Relaxed surfaces of NaNO2 (Imm2)

Miller indices refer to the conventional cell with roughly a = 3.5 Å, b = 5.4 Å, c = 5.5 Å. A slab's termination, or an adsorbate's site, needn't be the most stable one. Unless it was free, the lattice is the bulk crystal's, which may come from another functional.

A (110) slab (5 N, 5 Na and 10 O atoms), relaxed in r2SCAN:
20
Lattice="4.2322 0 0 0.6377 4.1839 0 0 0 27.6838" pbc="T T F"
O 1.398 1.881 7.491
N 2.544 1.929 7.982
Na 0.035 0.004 8.06
O 2.842 3.041 8.509
O 4.226 0.636 10.375
N 1.12 0.704 10.929
Na 3.42 2.942 10.906
O 1.355 1.804 11.487
O 3.442 3.591 13.27
Na 1.995 1.71 13.842
N 4.559 3.652 13.842
O 4.15 0.563 14.414
O 1.998 2.357 16.196
Na 0.562 0.487 16.778
N 3.121 2.423 16.755
O 3.358 3.527 17.309
O 0.551 1.074 19.175
Na 3.976 3.39 19.624
N 1.695 1.201 19.702
O 1.916 2.326 20.192

A (100) slab (7 N, 7 Na and 14 O atoms), relaxed in r2SCAN:
28
Lattice="5.3894 0 0 0 5.5159 0 0 0 25.288" pbc="T T F"
N 0 2.563 7.382
O 1.058 3.237 7.382
O 4.331 3.237 7.382
Na 0 5.45 7.596
Na 2.695 2.765 9.047
O 1.64 0.489 9.182
O 3.749 0.489 9.182
N 2.695 5.321 9.178
Na 0 0.007 10.935
N 0 2.568 10.889
O 1.057 3.248 10.881
O 4.333 3.248 10.881
O 1.639 0.492 12.644
O 3.75 0.492 12.644
Na 2.695 2.768 12.644
N 2.695 5.326 12.644
Na 0 0.007 14.353
N 0 2.568 14.399
O 1.057 3.248 14.407
O 4.333 3.248 14.407
O 1.64 0.489 16.106
O 3.749 0.489 16.106
N 2.695 5.321 16.11
Na 2.695 2.765 16.241
Na 0 5.45 17.693
N 0 2.563 17.906
O 1.058 3.237 17.906
O 4.331 3.237 17.906
